Relaxed structures from a DFT study of Si3N4 (P63/m); β-Si3N4-type structure, in biaxial tension in (10-10)

They can include metastable forms, forms that only their symmetry keeps from distorting, and reference structures, such as a clean host or a free molecule. Many lattices were held, and may come from another functional.

The crystal (Si3N4), relaxed in r2SCAN with its biaxial tensile strain held at 0.8% and its other strains free:
{"group": "P2_1/m", "cell": {"a": 7.586, "b": 2.928, "c": 7.587, "beta": 119.32}, "sites": [["N", "2e", 0.0314, 0.75, 0.7036], ["N", "2e", 0.3001, 0.75, 0.3323], ["N", "2e", 0.3311, 0.25, 0.0329], ["N", "2e", 0.3326, 0.25, 0.6672], ["Si", "2e", 0.1749, 0.25, 0.7719], ["Si", "2e", 0.2308, 0.25, 0.4068], ["Si", "2e", 0.4074, 0.75, 0.1763]]}

The crystal (Si3N4), relaxed in r2SCAN with its biaxial tensile strain held at 2% and its other strains free:
{"group": "P2_1/m", "cell": {"a": 7.56, "b": 2.963, "c": 7.564, "beta": 118.3}, "sites": [["N", "2e", 0.0315, 0.75, 0.7075], ["N", "2e", 0.3012, 0.75, 0.335], ["N", "2e", 0.3318, 0.25, 0.6681], ["N", "2e", 0.332, 0.25, 0.0351], ["Si", "2e", 0.1741, 0.25, 0.7756], ["Si", "2e", 0.231, 0.25, 0.4079], ["Si", "2e", 0.4092, 0.75, 0.1774]]}

The crystal (Si3N4), relaxed in r2SCAN with its biaxial tensile strain held at 4% and its other strains free:
{"group": "P2_1/m", "cell": {"a": 7.518, "b": 3.021, "c": 7.527, "beta": 116.58}, "sites": [["N", "2e", 0.0317, 0.75, 0.7136], ["N", "2e", 0.3023, 0.75, 0.339], ["N", "2e", 0.3305, 0.25, 0.6694], ["N", "2e", 0.3336, 0.25, 0.0386], ["Si", "2e", 0.1731, 0.25, 0.7816], ["Si", "2e", 0.2306, 0.25, 0.4093], ["Si", "2e", 0.4119, 0.75, 0.1793]]}

The crystal (Si3N4), relaxed in r2SCAN with its biaxial tensile strain held at 6% and its other strains free:
{"group": "P2_1/m", "cell": {"a": 7.476, "b": 3.079, "c": 7.492, "beta": 114.85}, "sites": [["N", "2e", 0.0318, 0.75, 0.7195], ["N", "2e", 0.3023, 0.75, 0.3421], ["N", "2e", 0.3294, 0.25, 0.6704], ["N", "2e", 0.3348, 0.25, 0.0417], ["Si", "2e", 0.1724, 0.25, 0.7874], ["Si", "2e", 0.2295, 0.25, 0.4101], ["Si", "2e", 0.4144, 0.75, 0.181]]}

The crystal (Si3N4), relaxed in r2SCAN with its biaxial tensile strain held at 8% and its other strains free:
{"group": "P2_1/m", "cell": {"a": 7.438, "b": 3.137, "c": 7.459, "beta": 113.1}, "sites": [["N", "2e", 0.1637, 0.75, 0.4559], ["N", "2e", 0.171, 0.75, 0.8286], ["N", "2e", 0.1987, 0.25, 0.1557], ["N", "2e", 0.4687, 0.25, 0.7757], ["Si", "2e", 0.0836, 0.25, 0.3178], ["Si", "2e", 0.2718, 0.75, 0.0894], ["Si", "2e", 0.3284, 0.75, 0.7075]]}

The crystal (Si3N4), relaxed in r2SCAN with its biaxial tensile strain held at 10% and its other strains free:
{"group": "P2_1/m", "cell": {"a": 7.406, "b": 3.195, "c": 7.421, "beta": 111.32}, "sites": [["N", "2e", 0.0311, 0.75, 0.7287], ["N", "2e", 0.2993, 0.75, 0.3451], ["N", "2e", 0.3286, 0.25, 0.6716], ["N", "2e", 0.3381, 0.25, 0.0458], ["Si", "2e", 0.1712, 0.25, 0.7969], ["Si", "2e", 0.2266, 0.25, 0.4101], ["Si", "2e", 0.4187, 0.75, 0.1829]]}

The crystal (Si3N4), relaxed in r2SCAN with its biaxial tensile strain held at 12% and its other strains free:
{"group": "P2_1/m", "cell": {"a": 7.377, "b": 3.253, "c": 7.382, "beta": 109.52}, "sites": [["N", "2e", 0.0468, 0.75, 0.3403], ["N", "2e", 0.2675, 0.75, 0.9692], ["N", "2e", 0.3288, 0.25, 0.6716], ["N", "2e", 0.3444, 0.25, 0.2961], ["Si", "2e", 0.1832, 0.25, 0.4214], ["Si", "2e", 0.1993, 0.25, 0.8289], ["Si", "2e", 0.4084, 0.75, 0.2242]]}

The crystal (Si3N4), relaxed in r2SCAN with its biaxial tensile strain held at 14% and its other strains free, with forces of up to 0.13 eV/Å left:
{"group": "P2_1/m", "cell": {"a": 6.979, "b": 3.311, "c": 7.252, "beta": 104.98}, "sites": [["N", "2e", 0.0172, 0.75, 0.3688], ["N", "2e", 0.2487, 0.75, 0.9787], ["N", "2e", 0.3112, 0.25, 0.3009], ["N", "2e", 0.3534, 0.25, 0.6906], ["Si", "2e", 0.1622, 0.25, 0.4633], ["Si", "2e", 0.2042, 0.25, 0.8449], ["Si", "2e", 0.3813, 0.75, 0.23]]}

The crystal (Si3N4), relaxed in r2SCAN with its biaxial tensile strain held at 13% and its other strains free:
{"group": "P2_1/m", "cell": {"a": 7.344, "b": 3.282, "c": 7.372, "beta": 108.56}, "sites": [["N", "2e", 0.0476, 0.75, 0.3427], ["N", "2e", 0.2647, 0.75, 0.9689], ["N", "2e", 0.3301, 0.25, 0.6726], ["N", "2e", 0.3435, 0.25, 0.2944], ["Si", "2e", 0.1839, 0.25, 0.4241], ["Si", "2e", 0.197, 0.25, 0.8288], ["Si", "2e", 0.4064, 0.75, 0.2225]]}

The crystal (Si3N4), relaxed in r2SCAN with its biaxial tensile strain held at 13.5% and its other strains free:
{"group": "P2_1/m", "cell": {"a": 7.317, "b": 3.297, "c": 7.363, "beta": 107.99}, "sites": [["N", "2e", 0.0469, 0.75, 0.345], ["N", "2e", 0.2631, 0.75, 0.9689], ["N", "2e", 0.3313, 0.25, 0.6733], ["N", "2e", 0.3417, 0.25, 0.2935], ["Si", "2e", 0.1832, 0.25, 0.4263], ["Si", "2e", 0.1962, 0.25, 0.829], ["Si", "2e", 0.4047, 0.75, 0.222]]}

The crystal (Si3N4), relaxed in r2SCAN with its biaxial tensile strain held at 13.75% and its other strains free:
{"group": "P2_1/m", "cell": {"a": 7.292, "b": 3.304, "c": 7.358, "beta": 107.63}, "sites": [["N", "2e", 0.1598, 0.75, 0.2067], ["N", "2e", 0.1676, 0.75, 0.8259], ["N", "2e", 0.2384, 0.25, 0.5309], ["N", "2e", 0.454, 0.25, 0.1529], ["Si", "2e", 0.0968, 0.25, 0.2781], ["Si", "2e", 0.3042, 0.75, 0.6706], ["Si", "2e", 0.3175, 0.75, 0.0715]]}

The crystal (Si3N4), relaxed in PBEsol with its biaxial tensile strain held at 0.8% and its other strains free:
{"group": "P2_1/m", "cell": {"a": 7.61, "b": 2.935, "c": 7.611, "beta": 119.31}, "sites": [["N", "2e", 0.0298, 0.75, 0.7024], ["N", "2e", 0.3014, 0.75, 0.332], ["N", "2e", 0.3309, 0.25, 0.0313], ["N", "2e", 0.3326, 0.25, 0.6672], ["Si", "2e", 0.1734, 0.25, 0.7702], ["Si", "2e", 0.2326, 0.25, 0.4071], ["Si", "2e", 0.4078, 0.75, 0.1748]]}

The crystal (Si3N4), relaxed in PBEsol with its biaxial tensile strain held at 2% and its other strains free:
{"group": "P2_1/m", "cell": {"a": 7.582, "b": 2.97, "c": 7.584, "beta": 118.26}, "sites": [["N", "2e", 0.1679, 0.75, 0.4663], ["N", "2e", 0.1685, 0.75, 0.832], ["N", "2e", 0.1974, 0.25, 0.1653], ["N", "2e", 0.47, 0.25, 0.7934], ["Si", "2e", 0.0902, 0.25, 0.324], ["Si", "2e", 0.2674, 0.75, 0.0919], ["Si", "2e", 0.3274, 0.75, 0.7259]]}

The crystal (Si3N4), relaxed in PBEsol with its biaxial tensile strain held at 4% and its other strains free:
{"group": "P2_1/m", "cell": {"a": 7.533, "b": 3.028, "c": 7.541, "beta": 116.48}, "sites": [["N", "2e", 0.0303, 0.75, 0.7134], ["N", "2e", 0.3036, 0.75, 0.3385], ["N", "2e", 0.3301, 0.25, 0.6692], ["N", "2e", 0.3339, 0.25, 0.0373], ["Si", "2e", 0.1716, 0.25, 0.7805], ["Si", "2e", 0.2322, 0.25, 0.4093], ["Si", "2e", 0.4129, 0.75, 0.1777]]}

The crystal (Si3N4), relaxed in PBEsol with its biaxial tensile strain held at 6% and its other strains free:
{"group": "P2_1/m", "cell": {"a": 7.488, "b": 3.086, "c": 7.499, "beta": 114.69}, "sites": [["N", "2e", 0.0305, 0.75, 0.7197], ["N", "2e", 0.3035, 0.75, 0.3415], ["N", "2e", 0.3287, 0.25, 0.6699], ["N", "2e", 0.3357, 0.25, 0.0406], ["Si", "2e", 0.1708, 0.25, 0.7866], ["Si", "2e", 0.2309, 0.25, 0.4097], ["Si", "2e", 0.416, 0.75, 0.1795]]}

The crystal (Si3N4), relaxed in PBEsol with its biaxial tensile strain held at 8% and its other strains free:
{"group": "P2_1/m", "cell": {"a": 7.442, "b": 3.144, "c": 7.46, "beta": 112.87}, "sites": [["N", "2e", 0.0304, 0.75, 0.7254], ["N", "2e", 0.3022, 0.75, 0.3433], ["N", "2e", 0.3279, 0.25, 0.6704], ["N", "2e", 0.3375, 0.25, 0.0431], ["Si", "2e", 0.1703, 0.25, 0.7922], ["Si", "2e", 0.2292, 0.25, 0.4096], ["Si", "2e", 0.4184, 0.75, 0.1805]]}

The crystal (Si3N4), relaxed in PBEsol with its biaxial tensile strain held at 10% and its other strains free:
{"group": "P2_1/m", "cell": {"a": 7.403, "b": 3.202, "c": 7.409, "beta": 110.98}, "sites": [["N", "2e", 0.0302, 0.75, 0.7305], ["N", "2e", 0.2997, 0.75, 0.3432], ["N", "2e", 0.3271, 0.25, 0.67], ["N", "2e", 0.3406, 0.25, 0.0447], ["Si", "2e", 0.1697, 0.25, 0.7969], ["Si", "2e", 0.2273, 0.25, 0.4082], ["Si", "2e", 0.4217, 0.75, 0.181]]}

The crystal (Si3N4), relaxed in PBEsol with its biaxial tensile strain held at 12% and its other strains free, with forces of up to 0.11 eV/Å left:
{"group": "P2_1/m", "cell": {"a": 7.02, "b": 3.261, "c": 7.286, "beta": 106.68}, "sites": [["N", "2e", 0.0183, 0.75, 0.3684], ["N", "2e", 0.2495, 0.75, 0.9778], ["N", "2e", 0.3118, 0.25, 0.3031], ["N", "2e", 0.3525, 0.25, 0.6908], ["Si", "2e", 0.1618, 0.25, 0.4617], ["Si", "2e", 0.2059, 0.25, 0.8444], ["Si", "2e", 0.3818, 0.75, 0.2317]]}

The crystal (Si3N4), relaxed in PBEsol with its biaxial tensile strain held at 11% and its other strains free:
{"group": "P2_1/m", "cell": {"a": 7.374, "b": 3.232, "c": 7.389, "beta": 110.0}, "sites": [["N", "2e", 0.0449, 0.75, 0.3425], ["N", "2e", 0.267, 0.75, 0.9699], ["N", "2e", 0.3308, 0.25, 0.6734], ["N", "2e", 0.3422, 0.25, 0.298], ["Si", "2e", 0.1808, 0.25, 0.4239], ["Si", "2e", 0.2011, 0.25, 0.8306], ["Si", "2e", 0.4067, 0.75, 0.226]]}

The crystal (Si3N4), relaxed in PBEsol with its biaxial tensile strain held at 11.75% and its other strains free:
{"group": "P2_1/m", "cell": {"a": 7.327, "b": 3.253, "c": 7.379, "beta": 109.14}, "sites": [["N", "2e", 0.044, 0.75, 0.8455], ["N", "2e", 0.2645, 0.75, 0.4703], ["N", "2e", 0.3325, 0.25, 0.1747], ["N", "2e", 0.3397, 0.25, 0.7967], ["Si", "2e", 0.1799, 0.25, 0.9274], ["Si", "2e", 0.2, 0.25, 0.3314], ["Si", "2e", 0.404, 0.75, 0.7252]]}

The crystal (Si3N4), relaxed in PBEsol with its biaxial tensile strain held at 11.5% and its other strains free:
{"group": "P2_1/m", "cell": {"a": 7.323, "b": 3.246, "c": 7.382, "beta": 109.31}, "sites": [["N", "2e", 0.0435, 0.75, 0.3462], ["N", "2e", 0.2641, 0.75, 0.9704], ["N", "2e", 0.3329, 0.25, 0.6753], ["N", "2e", 0.3393, 0.25, 0.2974], ["Si", "2e", 0.1796, 0.25, 0.4282], ["Si", "2e", 0.2003, 0.25, 0.8316], ["Si", "2e", 0.4035, 0.75, 0.2256]]}

The crystal (Si3N4), relaxed in RPBE with its biaxial tensile strain held at 0.8% and its other strains free:
{"group": "P2_1/m", "cell": {"a": 7.68, "b": 2.962, "c": 7.681, "beta": 119.33}, "sites": [["N", "2e", 0.0316, 0.75, 0.7041], ["N", "2e", 0.2994, 0.75, 0.3318], ["N", "2e", 0.3308, 0.25, 0.033], ["N", "2e", 0.3327, 0.25, 0.6672], ["Si", "2e", 0.1751, 0.25, 0.7721], ["Si", "2e", 0.2305, 0.25, 0.4067], ["Si", "2e", 0.4073, 0.75, 0.1764]]}

The crystal (Si3N4), relaxed in RPBE with its biaxial tensile strain held at 2% and its other strains free:
{"group": "P2_1/m", "cell": {"a": 7.656, "b": 2.997, "c": 7.657, "beta": 118.32}, "sites": [["N", "2e", 0.0318, 0.75, 0.7079], ["N", "2e", 0.3004, 0.75, 0.3344], ["N", "2e", 0.3318, 0.25, 0.668], ["N", "2e", 0.3319, 0.25, 0.0352], ["Si", "2e", 0.1745, 0.25, 0.7757], ["Si", "2e", 0.2305, 0.25, 0.4076], ["Si", "2e", 0.4091, 0.75, 0.1776]]}

The crystal (Si3N4), relaxed in RPBE with its biaxial tensile strain held at 4% and its other strains free:
{"group": "P2_1/m", "cell": {"a": 7.614, "b": 3.056, "c": 7.622, "beta": 116.62}, "sites": [["N", "2e", 0.0321, 0.75, 0.214], ["N", "2e", 0.3012, 0.75, 0.8379], ["N", "2e", 0.3307, 0.25, 0.169], ["N", "2e", 0.3334, 0.25, 0.5385], ["Si", "2e", 0.1737, 0.25, 0.2815], ["Si", "2e", 0.2299, 0.25, 0.9087], ["Si", "2e", 0.4118, 0.75, 0.6792]]}

The crystal (Si3N4), relaxed in RPBE with its biaxial tensile strain held at 6% and its other strains free:
{"group": "P2_1/m", "cell": {"a": 7.576, "b": 3.115, "c": 7.588, "beta": 114.91}, "sites": [["N", "2e", 0.0322, 0.75, 0.7196], ["N", "2e", 0.301, 0.75, 0.3405], ["N", "2e", 0.3296, 0.25, 0.6697], ["N", "2e", 0.3348, 0.25, 0.0414], ["Si", "2e", 0.1732, 0.25, 0.7869], ["Si", "2e", 0.2286, 0.25, 0.4091], ["Si", "2e", 0.4144, 0.75, 0.1808]]}

The crystal (Si3N4), relaxed in RPBE with its biaxial tensile strain held at 8% and its other strains free:
{"group": "P2_1/m", "cell": {"a": 7.54, "b": 3.173, "c": 7.556, "beta": 113.18}, "sites": [["N", "2e", 0.1637, 0.75, 0.4564], ["N", "2e", 0.1708, 0.75, 0.8297], ["N", "2e", 0.2003, 0.25, 0.1578], ["N", "2e", 0.4679, 0.25, 0.7756], ["Si", "2e", 0.0836, 0.25, 0.3181], ["Si", "2e", 0.273, 0.75, 0.091], ["Si", "2e", 0.3272, 0.75, 0.7082]]}

The crystal (Si3N4), relaxed in RPBE with its biaxial tensile strain held at 10% and its other strains free:
{"group": "P2_1/m", "cell": {"a": 7.51, "b": 3.232, "c": 7.517, "beta": 111.42}, "sites": [["N", "2e", 0.0319, 0.75, 0.7286], ["N", "2e", 0.2976, 0.75, 0.3427], ["N", "2e", 0.3288, 0.25, 0.6703], ["N", "2e", 0.3387, 0.25, 0.0452], ["Si", "2e", 0.1727, 0.25, 0.7961], ["Si", "2e", 0.2251, 0.25, 0.408], ["Si", "2e", 0.4188, 0.75, 0.1826]]}

The crystal (Si3N4), relaxed in RPBE with its biaxial tensile strain held at 12% and its other strains free:
{"group": "P2_1/m", "cell": {"a": 7.461, "b": 3.291, "c": 7.491, "beta": 109.59}, "sites": [["N", "2e", 0.046, 0.75, 0.3417], ["N", "2e", 0.2671, 0.75, 0.9683], ["N", "2e", 0.3308, 0.25, 0.6721], ["N", "2e", 0.3414, 0.25, 0.2947], ["Si", "2e", 0.1831, 0.25, 0.4227], ["Si", "2e", 0.2003, 0.25, 0.8277], ["Si", "2e", 0.4054, 0.75, 0.2225]]}

The crystal (Si3N4), relaxed in RPBE with its biaxial tensile strain held at 14% and its other strains free, with forces of up to 0.14 eV/Å left:
{"group": "P2_1/m", "cell": {"a": 7.088, "b": 3.35, "c": 7.354, "beta": 105.2}, "sites": [["N", "2e", 0.1448, 0.75, 0.8104], ["N", "2e", 0.1916, 0.75, 0.2004], ["N", "2e", 0.2495, 0.25, 0.522], ["N", "2e", 0.4858, 0.25, 0.1312], ["Si", "2e", 0.1198, 0.25, 0.2713], ["Si", "2e", 0.2927, 0.75, 0.6564], ["Si", "2e", 0.3378, 0.75, 0.0365]]}

The crystal (Si3N4), relaxed in RPBE with its biaxial tensile strain held at 13.5% and its other strains free, with forces of up to 0.12 eV/Å left:
{"group": "P2_1/m", "cell": {"a": 7.085, "b": 3.335, "c": 7.362, "beta": 105.62}, "sites": [["N", "2e", 0.0152, 0.75, 0.3689], ["N", "2e", 0.2508, 0.75, 0.9782], ["N", "2e", 0.309, 0.25, 0.3007], ["N", "2e", 0.3544, 0.25, 0.6899], ["Si", "2e", 0.1616, 0.25, 0.4627], ["Si", "2e", 0.2076, 0.25, 0.8437], ["Si", "2e", 0.3803, 0.75, 0.2295]]}

The crystal (Si3N4), relaxed in RPBE with its biaxial tensile strain held at 13.25% and its other strains free:
{"group": "P2_1/m", "cell": {"a": 7.403, "b": 3.328, "c": 7.477, "beta": 108.29}, "sites": [["N", "2e", 0.1617, 0.75, 0.7073], ["N", "2e", 0.1671, 0.75, 0.3267], ["N", "2e", 0.236, 0.25, 0.0313], ["N", "2e", 0.455, 0.25, 0.6544], ["Si", "2e", 0.0982, 0.25, 0.7789], ["Si", "2e", 0.3015, 0.75, 0.1717], ["Si", "2e", 0.3179, 0.75, 0.5729]]}

The crystal (Si3N4), relaxed in RPBE with its biaxial tensile strain held at 13% and its other strains free:
{"group": "P2_1/m", "cell": {"a": 7.397, "b": 3.32, "c": 7.476, "beta": 108.43}, "sites": [["N", "2e", 0.044, 0.75, 0.3466], ["N", "2e", 0.2637, 0.75, 0.969], ["N", "2e", 0.3335, 0.25, 0.6739], ["N", "2e", 0.3373, 0.25, 0.2932], ["Si", "2e", 0.1813, 0.25, 0.428], ["Si", "2e", 0.199, 0.25, 0.8286], ["Si", "2e", 0.4012, 0.75, 0.2216]]}
